Relaxed structures: W(110) on Ta-ended TaN(10−12) (tungsten carbide structure)

The metal film is strained to fit the substrate, and the learned potential PET-MAD placed it. DFT then relaxed the substrate's upper half and the film's two nearest planes, with the rest of the film rigid.

The substrate's slab alone (35 N and 35 Ta atoms), relaxed in r2SCAN+rVV10:
70
Lattice="-7.8439 -2.6183 0 1.2704 -10.4732 0 0 0 28.0587" pbc="T T F"
N -6.406 -11.536 5.5
N -5.092 -8.918 5.5
N -3.777 -6.3 5.5
N -2.462 -3.681 5.5
N -1.148 -1.063 5.5
Ta -6.61 -9.795 6.269
Ta -0.081 -9.795 6.269
Ta -5.295 -7.176 6.269
Ta -3.981 -4.558 6.269
Ta -2.666 -1.94 6.269
N -3.266 -11.473 6.782
N -1.952 -8.855 6.782
N -7.166 -6.237 6.782
N -0.637 -6.237 6.782
N -5.852 -3.619 6.782
Ta -5.185 -12.149 7.394
Ta -3.871 -9.531 7.394
Ta -2.556 -6.913 7.394
Ta -1.241 -4.294 7.394
Ta 0.074 -1.676 7.394
N -5.872 -8.526 8.01
N 0.657 -8.526 8.01
N -4.557 -5.907 8.01
N -3.243 -3.289 8.01
N -1.928 -0.671 8.01
Ta -1.282 -9.191 8.775
Ta -6.497 -6.573 8.775
Ta 0.033 -6.573 8.775
Ta -5.182 -3.955 8.775
Ta -3.867 -1.337 8.775
N -4.535 -10.837 9.154
N -3.22 -8.218 9.154
N -1.906 -5.6 9.154
N -7.12 -2.982 9.154
N -0.591 -2.982 9.154
Ta -6.478 -11.5 9.999
Ta -5.163 -8.882 9.999
Ta -3.849 -6.263 9.999
Ta -2.534 -3.645 9.999
Ta -1.219 -1.027 9.999
N -1.892 -10.524 10.457
N -7.106 -7.906 10.457
N -0.577 -7.906 10.457
N -5.792 -5.287 10.457
N -4.477 -2.669 10.457
Ta -3.841 -11.184 11.258
Ta -2.527 -8.566 11.258
Ta -1.212 -5.948 11.258
Ta -6.426 -3.33 11.258
Ta 0.103 -3.33 11.258
N -5.786 -10.208 11.678
N 0.743 -10.208 11.678
N -4.472 -7.59 11.678
N -3.157 -4.972 11.678
N -1.842 -2.353 11.678
Ta -1.217 -10.863 12.565
Ta -6.432 -8.245 12.565
Ta 0.097 -8.245 12.565
Ta -5.117 -5.626 12.565
Ta -3.803 -3.008 12.565
N -3.186 -9.875 12.856
N -1.871 -7.257 12.856
N -7.085 -4.638 12.856
N -0.556 -4.638 12.856
N -5.771 -2.02 12.856
Ta -5.15 -10.529 13.656
Ta -3.835 -7.91 13.656
Ta -2.521 -5.292 13.656
Ta -7.735 -2.674 13.656
Ta -1.206 -2.674 13.656

The strained film alone (48 W atoms), relaxed in r2SCAN+rVV10:
48
Lattice="-7.8439 -2.6183 0 1.2704 -10.4732 0 0 0 28.0587" pbc="T T F"
W -4.728 -10.162 15.968
W -2.113 -9.289 15.968
W 0.502 -8.416 15.968
W -6.353 -7.98 15.968
W -3.738 -7.107 15.968
W -1.123 -6.234 15.968
W -5.363 -4.925 15.968
W -2.748 -4.053 15.968
W -0.134 -3.18 15.968
W -6.988 -2.743 15.968
W -4.373 -1.871 15.968
W -1.759 -0.998 15.968
W -5.219 -11.689 18.121
W -2.604 -10.816 18.121
W 0.011 -9.944 18.121
W -6.844 -9.507 18.121
W -4.229 -8.634 18.121
W -1.614 -7.762 18.121
W -5.854 -6.452 18.121
W -3.239 -5.58 18.121
W -0.625 -4.707 18.121
W -7.479 -4.271 18.121
W -4.864 -3.398 18.121
W -2.249 -2.525 18.121
W -4.725 -10.162 20.352
W -2.11 -9.289 20.352
W 0.504 -8.416 20.352
W -6.35 -7.98 20.352
W -3.735 -7.107 20.352
W -1.12 -6.234 20.352
W -5.36 -4.925 20.352
W -2.745 -4.052 20.352
W -0.131 -3.179 20.352
W -6.985 -2.743 20.352
W -4.37 -1.87 20.352
W -1.756 -0.998 20.352
W -5.22 -11.689 22.587
W -2.605 -10.816 22.587
W 0.01 -9.943 22.587
W -6.845 -9.507 22.587
W -4.23 -8.634 22.587
W -1.615 -7.761 22.587
W -5.855 -6.452 22.587
W -3.24 -5.579 22.587
W -0.626 -4.707 22.587
W -7.48 -4.27 22.587
W -4.865 -3.398 22.587
W -2.25 -2.525 22.587
